Relaxed structures: Pnma LaGaO3(110) on Pbcm PbO(100)

1 cell of LaGaO3(110) on 2 of PbO(100), with [001] along [010]; the film is strained by −0.1% and −0.7% in the plane and +0.4% along its normal. The learned potential PET-MAD placed the film on the substrate, for up to three pairs of terminations. DFT then relaxed up to 6 Å on each side of the interface, with the rest of the substrate held and the rest of the film rigid, and the same atoms of each slab alone.

The interface (18 Ga, 18 La, 86 O and 32 Pb atoms), relaxed in r2SCAN+rVV10:
154
Lattice="0 5.5022 0 -9.448 0 0 0 0 57.6" pbc="T T F"
Pb -5.893 2.788 7.241
Pb -1.169 2.788 7.241
Pb -8.255 5.42 7.239
Pb -3.531 5.42 7.239
O -8.254 3.232 7.805
O -3.53 3.232 7.805
O -5.893 4.978 7.803
O -1.169 4.978 7.803
O -8.256 0.485 9.394
O -3.532 0.485 9.394
O -5.891 2.225 9.397
O -1.167 2.225 9.397
Pb -5.891 0.038 9.959
Pb -1.167 0.038 9.959
Pb -8.252 2.67 9.962
Pb -3.528 2.67 9.962
Pb -5.905 2.809 13.17
Pb -1.181 2.809 13.17
Pb -8.267 5.444 13.17
Pb -3.543 5.444 13.17
O -8.267 3.254 13.741
O -3.543 3.254 13.741
O -5.905 4.999 13.741
O -1.181 4.999 13.741
O -8.267 0.503 15.332
O -3.543 0.503 15.332
O -5.905 2.248 15.332
O -1.181 2.248 15.332
Pb -5.905 0.058 15.902
Pb -1.181 0.058 15.902
Pb -8.267 2.693 15.902
Pb -3.543 2.693 15.902
Pb -5.905 2.809 19.086
Pb -1.181 2.809 19.086
Pb -8.267 5.444 19.086
Pb -3.543 5.444 19.086
O -8.267 3.254 19.656
O -3.543 3.254 19.656
O -5.905 4.999 19.656
O -1.181 4.999 19.656
O -8.267 0.503 21.247
O -3.543 0.503 21.247
O -5.905 2.248 21.247
O -1.181 2.248 21.247
Pb -5.905 0.058 21.817
Pb -1.181 0.058 21.817
Pb -8.267 2.693 21.817
Pb -3.543 2.693 21.817
Pb -8.233 0.009 24.98
Pb -5.892 2.898 24.99
Pb -1.174 2.897 25.001
Pb -3.536 0.084 25.26
O -3.536 3.377 25.507
O -8.257 3.357 25.581
O -5.9 5.058 25.637
O -1.159 5.072 25.614
O -8.263 0.625 27.133
O -5.902 2.265 27.117
O -1.181 2.272 27.13
O -3.549 0.471 27.611
Pb -8.251 2.803 27.738
Pb -3.568 2.86 27.723
Pb -6.026 0.136 27.814
Pb -0.989 0.128 27.766
La -3.313 0.519 30.264
O -5.47 1.61 30.349
O -1.235 1.583 30.432
O -3.294 3.725 30.41
Ga -1.8 3.136 31.377
Ga -6.386 0.598 31.517
O -7.482 4.709 31.921
La -0.097 0.627 32.374
La -4.942 3.211 32.391
O -4.834 0.069 32.463
O -2.884 2.081 32.537
O -0.231 3.039 32.527
O -2.1 4.879 32.461
O -7.104 1.868 32.703
Ga -8.02 3.405 33.47
Ga -3.282 0.53 33.592
O -8.889 4.876 34.407
La -1.63 3.365 34.602
O -6.397 3.735 34.552
O -1.719 0.947 34.722
O -4.409 1.781 34.658
La -6.519 0.622 34.828
O -3.731 4.56 34.761
O -8.652 2.123 34.945
Ga -0.14 0.602 35.804
Ga -4.864 3.334 35.768
O -1.083 4.575 36.63
La -3.226 0.566 36.831
O -8.009 0.236 36.899
O -5.952 2.09 36.86
O -3.337 2.987 36.977
La -8.078 3.322 37.025
O -5.369 4.852 36.982
O -0.805 1.827 37.211
Ga -6.443 0.601 38.051
Ga -1.719 3.351 38.051
O -2.63 4.874 38.893
O -7.512 1.848 39.124
La -4.809 3.38 39.08
O -0.098 3.714 39.122
O -4.874 0.962 39.202
O -6.931 4.612 39.242
La -0.212 0.637 39.274
O -2.352 2.126 39.473
Ga -3.291 0.599 40.302
Ga -8.015 3.352 40.302
O -4.229 4.575 41.131
La -6.372 0.566 41.332
O -1.707 0.236 41.399
O -9.098 2.09 41.361
O -6.483 2.987 41.478
La -1.776 3.322 41.526
O -8.515 4.852 41.483
O -3.951 1.827 41.712
Ga -0.141 0.601 42.552
Ga -4.865 3.351 42.552
O -5.776 4.874 43.394
O -1.21 1.848 43.625
La -7.955 3.38 43.581
O -3.244 3.714 43.623
O -8.02 0.962 43.702
O -0.629 4.612 43.743
La -3.358 0.637 43.775
O -5.498 2.126 43.974
Ga -6.437 0.599 44.803
Ga -1.713 3.352 44.803
O -7.376 4.581 45.665
La -0.061 0.571 45.768
O -2.85 2.123 45.803
O -4.861 0.237 45.874
O -0.188 2.97 46.037
La -4.946 3.32 46.019
O -2.174 4.903 45.956
O -7.139 1.836 46.177
Ga -3.302 0.665 46.997
Ga -8.019 3.296 47.131
O -8.929 4.843 47.889
O -1.767 1.156 48.127
O -4.457 1.804 48.116
O -6.354 3.639 48.09
O -3.69 4.614 48.106
La -6.5 0.578 48.218
La -1.624 3.509 48.197
O -8.573 1.999 48.659
Ga -0.217 0.606 49.08
Ga -4.829 3.594 49.274
O -5.398 5.223 50.126
La -3.322 0.67 50.24
O -1.17 5.091 50.204
O -3.475 2.944 50.341

The strained slab of Pnma LaGaO3(110) alone (18 Ga, 18 La and 54 O atoms), relaxed in r2SCAN+rVV10:
90
Lattice="0 5.5022 0 -9.448 0 0 0 0 33.6" pbc="T T F"
La -3.251 0.539 6.829
O -3.145 3.76 6.787
O -5.384 1.598 6.884
O -1.197 1.515 6.968
Ga -1.758 3.129 7.838
Ga -6.358 0.606 8.011
O -7.452 4.719 8.438
La -0.081 0.624 8.881
La -4.936 3.214 8.884
O -4.815 0.056 8.974
O -2.884 2.088 8.997
O -0.223 3.065 9.012
O -2.115 4.895 8.968
O -7.087 1.876 9.196
Ga -8.006 3.411 9.964
Ga -3.271 0.543 10.097
O -8.88 4.872 10.917
O -6.382 3.741 11.046
O -4.399 1.801 11.141
La -1.623 3.382 11.091
O -1.71 0.969 11.217
La -6.51 0.628 11.322
O -3.718 4.58 11.278
O -8.641 2.126 11.432
Ga -0.133 0.613 12.302
Ga -4.856 3.346 12.265
O -1.077 4.587 13.126
La -3.22 0.577 13.327
O -8.003 0.247 13.394
O -5.946 2.101 13.356
O -3.331 2.998 13.473
La -8.072 3.334 13.521
O -5.364 4.864 13.478
O -0.8 1.839 13.707
Ga -6.437 0.612 14.547
Ga -1.713 3.363 14.546
O -2.625 4.885 15.389
O -7.507 1.86 15.62
La -4.803 3.392 15.575
O -0.093 3.726 15.617
O -4.868 0.973 15.697
O -6.926 4.624 15.738
La -0.207 0.648 15.77
O -2.346 2.138 15.969
Ga -3.286 0.61 16.798
Ga -8.009 3.363 16.797
O -4.223 4.587 17.627
La -6.367 0.577 17.828
O -1.701 0.247 17.895
O -9.092 2.101 17.857
O -6.477 2.998 17.974
La -1.771 3.334 18.021
O -8.51 4.864 17.979
O -3.946 1.839 18.208
Ga -0.135 0.612 19.048
Ga -4.859 3.363 19.047
O -5.771 4.885 19.89
O -1.205 1.86 20.12
La -7.949 3.392 20.076
O -3.239 3.726 20.118
O -8.014 0.973 20.198
O -0.624 4.624 20.239
La -3.353 0.648 20.271
O -5.492 2.138 20.47
Ga -6.432 0.61 21.299
Ga -1.708 3.363 21.298
O -7.37 4.592 22.161
La -0.056 0.582 22.264
O -2.845 2.135 22.298
O -4.855 0.248 22.37
O -0.182 2.981 22.533
La -4.941 3.331 22.515
O -2.169 4.914 22.451
O -7.134 1.848 22.672
Ga -3.296 0.676 23.493
Ga -8.013 3.308 23.627
O -8.924 4.854 24.384
O -1.762 1.167 24.622
O -4.451 1.815 24.612
O -6.348 3.65 24.586
O -3.685 4.625 24.602
La -6.494 0.59 24.713
La -1.618 3.52 24.693
O -8.567 2.01 25.155
Ga -0.212 0.617 25.575
Ga -4.824 3.606 25.77
O -5.392 5.234 26.622
La -3.316 0.682 26.735
O -1.164 5.103 26.7
O -3.469 2.955 26.837

The interface (18 Ga, 18 La, 86 O and 32 Pb atoms), relaxed in r2SCAN+rVV10:
154
Lattice="0 5.5022 0 -9.448 0 0 0 0 57.6" pbc="T T F"
Pb -5.893 2.788 6.92
Pb -1.169 2.788 6.92
Pb -8.255 5.42 6.918
Pb -3.531 5.42 6.918
O -8.254 3.232 7.484
O -3.53 3.232 7.484
O -5.893 4.978 7.482
O -1.169 4.978 7.482
O -8.256 0.485 9.074
O -3.532 0.485 9.074
O -5.891 2.225 9.076
O -1.167 2.225 9.076
Pb -5.891 0.038 9.638
Pb -1.167 0.038 9.638
Pb -8.252 2.67 9.641
Pb -3.528 2.67 9.641
Pb -5.905 2.809 12.849
Pb -1.181 2.809 12.849
Pb -8.267 5.444 12.849
Pb -3.543 5.444 12.849
O -8.267 3.254 13.42
O -3.543 3.254 13.42
O -5.905 4.999 13.42
O -1.181 4.999 13.42
O -8.267 0.503 15.011
O -3.543 0.503 15.011
O -5.905 2.248 15.011
O -1.181 2.248 15.011
Pb -5.905 0.058 15.581
Pb -1.181 0.058 15.581
Pb -8.267 2.693 15.581
Pb -3.543 2.693 15.581
Pb -5.905 2.809 18.765
Pb -1.181 2.809 18.765
Pb -8.267 5.444 18.765
Pb -3.543 5.444 18.765
O -8.267 3.254 19.335
O -3.543 3.254 19.335
O -5.905 4.999 19.335
O -1.181 4.999 19.335
O -8.267 0.503 20.926
O -3.543 0.503 20.926
O -5.905 2.248 20.926
O -1.181 2.248 20.926
Pb -5.905 0.058 21.496
Pb -1.181 0.058 21.496
Pb -8.267 2.693 21.496
Pb -3.543 2.693 21.496
Pb -8.188 5.43 24.621
Pb -5.896 2.804 24.656
Pb -1.173 2.81 24.716
Pb -3.573 5.495 24.895
O -5.901 4.968 25.232
O -1.166 4.997 25.234
O -8.255 3.277 25.266
O -3.559 3.274 25.262
O -8.273 0.554 26.764
O -5.907 2.183 26.801
O -1.202 2.244 26.869
O -3.583 0.433 27.199
Pb -0.987 0.035 27.356
Pb -8.21 2.712 27.41
Pb -3.628 2.76 27.418
Pb -5.986 0.021 27.514
O -5.349 1.098 29.869
La -3.059 0.553 30.014
O -3.223 3.794 30.42
O -0.828 5.168 30.56
Ga -6.149 0.72 31.404
Ga -1.527 3.623 31.395
O -2.311 1.86 31.965
O -7.212 4.977 32.211
La -4.539 3.42 32.347
O -4.577 0.335 32.427
La -9.431 0.668 32.443
O -9.417 3.072 32.416
O -6.657 2.168 32.454
O -2.17 4.637 32.871
Ga -7.77 3.471 33.369
Ga -3.002 0.727 33.541
O -3.884 2.278 34.325
O -8.742 4.786 34.526
La -6.142 0.728 34.588
O -1.405 1.097 34.607
O -6.168 3.832 34.605
O -8.226 2.045 34.72
La -1.429 3.487 34.779
O -3.714 5.065 34.972
Ga -9.29 0.74 35.736
Ga -4.574 3.494 35.745
O -5.506 1.959 36.581
O -2.984 3.122 36.849
La -7.649 3.452 36.782
O -0.927 4.976 36.811
O -7.76 0.371 36.928
O -0.344 2.236 36.933
La -3.053 0.707 36.975
O -5.229 4.714 37.162
Ga -6.142 0.736 38.001
Ga -1.418 3.487 38.002
O -7.053 2.258 38.844
La -9.232 0.764 39.03
O -4.521 1.098 39.072
O -2.488 4.735 39.075
O -1.907 1.996 39.193
La -4.635 3.523 39.225
O -9.297 3.848 39.152
O -6.775 5.013 39.424
Ga -2.99 0.736 40.252
Ga -7.714 3.485 40.253
O -8.652 1.959 41.082
La -1.347 3.452 41.283
O -4.073 4.976 41.312
O -1.458 0.371 41.429
O -3.491 2.236 41.434
O -6.13 3.122 41.35
La -6.199 0.707 41.476
O -8.375 4.714 41.663
Ga -9.288 0.736 42.502
Ga -4.564 3.487 42.503
O -0.751 2.258 43.345
La -2.93 0.764 43.531
O -7.667 1.098 43.573
O -5.634 4.735 43.575
O -5.053 1.996 43.694
La -7.782 3.523 43.726
O -2.995 3.848 43.653
O -0.473 5.013 43.925
Ga -6.136 0.736 44.753
Ga -1.413 3.485 44.754
O -2.271 1.925 45.543
La -4.565 3.483 45.73
O -7.199 4.944 45.812
O -4.576 0.378 45.864
La -9.286 0.737 45.926
O -9.262 3.144 45.894
O -6.678 2.208 45.96
O -2.083 4.71 46.148
Ga -2.991 0.74 46.931
Ga -7.678 3.496 47.15
O -3.835 2.315 47.64
La -6.003 0.786 48.052
O -1.444 1.119 48.105
La -1.49 3.547 48.138
O -6.036 3.879 48.134
O -8.815 4.771 48.09
O -8.215 1.942 48.225
O -3.665 5.09 48.441
Ga -9.273 0.755 49.131
Ga -4.492 3.301 49.135
O -5.135 1.711 49.965
O -2.825 3.234 50.099
La -2.878 0.865 50.317
O -0.653 0.585 50.673

The strained slab of Pnma LaGaO3(110) alone (18 Ga, 18 La and 54 O atoms), relaxed in r2SCAN+rVV10:
90
Lattice="0 5.5022 0 -9.448 0 0 0 0 34.56" pbc="T T F"
O -5.28 0.939 6.892
La -3.059 0.631 7.152
O -3.159 3.755 7.428
O -0.844 5.243 7.573
Ga -6.136 0.725 8.415
Ga -1.497 3.667 8.407
O -2.305 1.882 9.061
O -7.205 5.025 9.285
O -6.622 2.203 9.448
O -9.395 3.099 9.41
La -4.502 3.441 9.38
O -4.553 0.352 9.466
La -9.416 0.697 9.478
O -2.153 4.66 9.893
Ga -7.75 3.488 10.39
Ga -2.987 0.742 10.595
O -3.883 2.289 11.367
La -6.127 0.743 11.605
O -6.16 3.844 11.638
O -8.743 4.784 11.561
O -1.394 1.109 11.654
O -8.215 2.045 11.724
La -1.422 3.501 11.81
O -3.697 5.068 12.003
Ga -9.277 0.748 12.768
Ga -4.567 3.503 12.78
O -5.495 1.969 13.611
La -7.638 3.462 13.813
O -0.916 4.986 13.841
O -2.973 3.132 13.88
O -7.749 0.381 13.958
La -3.042 0.717 14.006
O -0.333 2.247 13.963
O -5.217 4.724 14.192
Ga -6.131 0.746 15.032
Ga -1.407 3.497 15.033
O -7.042 2.268 15.874
La -9.221 0.774 16.061
O -4.51 1.109 16.103
O -2.476 4.745 16.105
O -1.895 2.007 16.223
O -9.286 3.858 16.183
La -4.624 3.533 16.256
O -6.764 5.023 16.454
Ga -2.979 0.746 17.283
Ga -7.703 3.496 17.284
O -8.641 1.969 18.112
La -1.336 3.462 18.314
O -4.062 4.986 18.342
O -6.119 3.132 18.381
O -1.447 0.381 18.459
La -6.188 0.717 18.507
O -3.479 2.247 18.464
O -8.364 4.724 18.693
Ga -9.277 0.746 19.533
Ga -4.553 3.497 19.534
O -0.74 2.268 20.375
La -2.919 0.774 20.562
O -7.656 1.109 20.604
O -5.622 4.745 20.606
O -5.042 2.007 20.724
O -2.984 3.858 20.684
La -7.77 3.533 20.757
O -0.462 5.023 20.955
Ga -6.125 0.746 21.784
Ga -1.402 3.496 21.784
O -2.26 1.935 22.574
La -4.554 3.494 22.76
O -7.188 4.954 22.842
O -4.565 0.388 22.895
O -9.251 3.154 22.924
La -9.275 0.747 22.957
O -6.667 2.218 22.99
O -2.072 4.721 23.178
Ga -2.98 0.75 23.961
Ga -7.667 3.506 24.18
O -3.824 2.326 24.67
La -5.992 0.797 25.083
O -1.433 1.129 25.136
O -8.804 4.781 25.12
La -1.479 3.558 25.169
O -6.025 3.889 25.165
O -8.204 1.952 25.256
O -3.654 5.101 25.472
Ga -9.262 0.765 26.161
Ga -4.481 3.311 26.166
O -5.124 1.722 26.996
O -2.814 3.244 27.129
La -2.867 0.875 27.347
O -0.642 0.595 27.703

The interface (18 Ga, 18 La, 86 O and 32 Pb atoms), relaxed in r2SCAN+rVV10:
154
Lattice="0 5.5022 0 -9.448 0 0 0 0 57.6" pbc="T T F"
Pb -5.893 2.788 7.175
Pb -1.169 2.788 7.175
Pb -8.255 5.42 7.173
Pb -3.531 5.42 7.173
O -8.254 3.232 7.738
O -3.53 3.232 7.738
O -5.893 4.978 7.737
O -1.169 4.978 7.737
O -8.256 0.485 9.328
O -3.532 0.485 9.328
O -5.891 2.225 9.331
O -1.167 2.225 9.331
Pb -5.891 0.038 9.892
Pb -1.167 0.038 9.892
Pb -8.252 2.67 9.896
Pb -3.528 2.67 9.896
Pb -5.905 2.809 13.104
Pb -1.181 2.809 13.104
Pb -8.267 5.444 13.104
Pb -3.543 5.444 13.104
O -8.267 3.254 13.674
O -3.543 3.254 13.674
O -5.905 4.999 13.674
O -1.181 4.999 13.674
O -8.267 0.503 15.265
O -3.543 0.503 15.265
O -5.905 2.248 15.265
O -1.181 2.248 15.265
Pb -5.905 0.058 15.835
Pb -1.181 0.058 15.835
Pb -8.267 2.693 15.835
Pb -3.543 2.693 15.835
Pb -5.905 2.809 19.019
Pb -1.181 2.809 19.019
Pb -8.267 5.444 19.019
Pb -3.543 5.444 19.019
O -8.267 3.254 19.589
O -3.543 3.254 19.589
O -5.905 4.999 19.589
O -1.181 4.999 19.589
O -8.267 0.503 21.181
O -3.543 0.503 21.181
O -5.905 2.248 21.181
O -1.181 2.248 21.181
Pb -5.905 0.058 21.751
Pb -1.181 0.058 21.751
Pb -8.267 2.693 21.751
Pb -3.543 2.693 21.751
Pb -8.291 0.145 24.933
Pb -5.942 3.033 24.93
Pb -1.213 3.032 24.959
Pb -3.575 0.22 25.205
O -8.31 3.492 25.53
O -3.592 3.511 25.456
O -5.956 5.196 25.57
O -1.218 5.204 25.578
O -8.316 0.761 27.085
O -5.958 2.402 27.06
O -1.24 2.416 27.091
O -3.603 0.622 27.553
Pb -6.078 0.267 27.747
Pb -1.051 0.272 27.741
Pb -8.289 2.938 27.688
Pb -3.61 3.002 27.66
La -3.458 0.697 30.235
O -5.637 1.734 30.283
O -3.362 3.917 30.359
O -1.349 1.68 30.451
Ga -1.939 3.272 31.362
Ga -6.618 0.837 31.493
O -7.777 5.055 32.096
La -5.07 3.417 32.341
O -3.074 2.16 32.39
O -5.111 0.269 32.509
La -0.414 0.81 32.528
O -0.467 3.26 32.544
O -7.209 2.216 32.605
O -2.434 4.977 32.622
Ga -8.252 3.59 33.463
Ga -3.52 0.766 33.627
O -4.571 2.217 34.459
O -9.237 4.888 34.597
La -6.669 0.822 34.683
O -1.932 1.201 34.698
La -1.952 3.603 34.734
O -6.689 3.946 34.654
O -8.772 2.131 34.771
O -4.092 4.991 34.958
Ga -0.384 0.834 35.813
Ga -5.089 3.543 35.795
O -6.037 2.042 36.638
La -8.18 3.535 36.839
O -3.515 3.205 36.906
O -1.458 5.059 36.868
O -8.291 0.454 36.985
La -3.584 0.79 37.033
O -0.876 2.32 36.99
O -5.76 4.797 37.219
Ga -6.673 0.819 38.059
Ga -1.949 3.57 38.059
O -7.585 2.341 38.901
La -0.315 0.848 39.088
O -5.052 1.182 39.129
O -3.019 4.818 39.132
O -2.438 2.08 39.25
O -0.38 3.931 39.209
La -5.167 3.606 39.282
O -7.306 5.096 39.481
Ga -3.521 0.819 40.309
Ga -8.245 3.569 40.31
O -9.183 2.042 41.139
La -1.878 3.535 41.34
O -6.661 3.205 41.407
O -4.604 5.059 41.369
O -1.989 0.454 41.486
La -6.731 0.79 41.534
O -4.022 2.32 41.491
O -8.906 4.797 41.72
Ga -0.371 0.819 42.559
Ga -5.095 3.57 42.56
O -1.283 2.341 43.402
La -3.461 0.848 43.588
O -8.198 1.182 43.63
O -6.165 4.818 43.633
O -3.526 3.931 43.71
O -5.584 2.08 43.751
La -8.313 3.606 43.783
O -1.004 5.096 43.982
Ga -6.667 0.819 44.81
Ga -1.944 3.569 44.811
O -2.944 2.121 45.63
O -5.114 0.432 45.918
La -0.384 0.802 45.937
La -5.077 3.532 45.903
O -7.72 5.025 45.859
O -7.242 2.275 46.006
O -0.348 3.19 45.951
O -2.481 4.89 46.165
Ga -3.519 0.86 46.974
Ga -8.247 3.55 47.16
O -4.561 2.127 48.01
O -9.29 4.917 48.016
La -6.631 0.846 48.067
O -1.938 1.374 48.086
O -6.573 3.851 48.089
O -3.976 4.959 48.244
La -1.976 3.738 48.306
O -8.725 2.082 48.505
Ga -0.438 0.801 49.124
Ga -5.163 3.924 49.327
O -5.739 0.073 50.126
La -3.631 0.962 50.256
O -1.473 5.433 50.302
O -3.835 3.232 50.385

The strained slab of Pnma LaGaO3(110) alone (18 Ga, 18 La and 54 O atoms), relaxed in r2SCAN+rVV10:
90
Lattice="0 5.5022 0 -9.448 0 0 0 0 33.6" pbc="T T F"
La -3.423 0.72 6.815
O -5.578 1.71 6.802
O -3.263 3.944 6.753
O -1.335 1.636 6.993
Ga -1.918 3.279 7.82
Ga -6.605 0.845 7.982
O -7.753 5.06 8.603
La -5.085 3.428 8.826
O -3.087 2.205 8.876
O -5.104 0.276 9.019
La -0.392 0.824 9.02
O -0.475 3.295 9.034
O -7.215 2.222 9.092
O -2.453 5.026 9.085
Ga -8.251 3.604 9.954
Ga -3.518 0.792 10.126
O -4.573 2.235 10.948
O -6.684 3.958 11.143
O -9.236 4.899 11.098
La -6.668 0.835 11.175
O -1.931 1.224 11.186
La -1.955 3.627 11.214
O -8.771 2.146 11.258
O -4.084 5.008 11.456
Ga -0.385 0.852 12.304
Ga -5.088 3.56 12.287
O -6.037 2.061 13.128
La -8.181 3.554 13.329
O -3.516 3.224 13.396
O -1.459 5.077 13.358
O -8.291 0.472 13.475
La -3.585 0.808 13.523
O -0.876 2.338 13.48
O -5.76 4.815 13.709
Ga -6.674 0.837 14.549
Ga -1.95 3.588 14.549
O -7.585 2.359 15.391
La -0.316 0.866 15.577
O -5.053 1.2 15.619
O -3.019 4.836 15.621
O -2.438 2.098 15.74
O -0.381 3.95 15.699
La -5.167 3.625 15.772
O -7.307 5.114 15.971
Ga -3.522 0.838 16.799
Ga -8.246 3.587 16.8
O -9.184 2.061 17.629
La -1.879 3.554 17.83
O -6.662 3.224 17.897
O -4.605 5.077 17.858
O -1.99 0.472 17.976
La -6.731 0.808 18.023
O -4.022 2.338 17.981
O -8.906 4.815 18.21
Ga -0.372 0.837 19.049
Ga -5.096 3.588 19.05
O -1.283 2.359 19.892
La -3.462 0.866 20.078
O -8.199 1.2 20.12
O -6.165 4.836 20.122
O -5.584 2.098 20.241
O -3.527 3.95 20.2
La -8.313 3.625 20.273
O -1.005 5.114 20.472
Ga -6.668 0.838 21.3
Ga -1.944 3.587 21.301
O -2.945 2.139 22.12
O -7.721 5.043 22.349
O -5.115 0.451 22.408
La -0.384 0.82 22.427
O -0.349 3.208 22.441
La -5.077 3.55 22.393
O -7.242 2.293 22.496
O -2.482 4.909 22.655
Ga -3.52 0.878 23.464
Ga -8.248 3.568 23.65
O -4.562 2.145 24.5
O -9.291 4.935 24.505
La -6.632 0.864 24.557
O -1.939 1.392 24.576
O -6.574 3.869 24.579
O -3.977 4.977 24.733
La -1.976 3.756 24.796
O -8.726 2.1 24.994
Ga -0.439 0.819 25.614
Ga -5.164 3.942 25.817
O -5.74 0.091 26.616
La -3.632 0.98 26.746
O -1.474 5.451 26.792
O -3.836 3.25 26.875
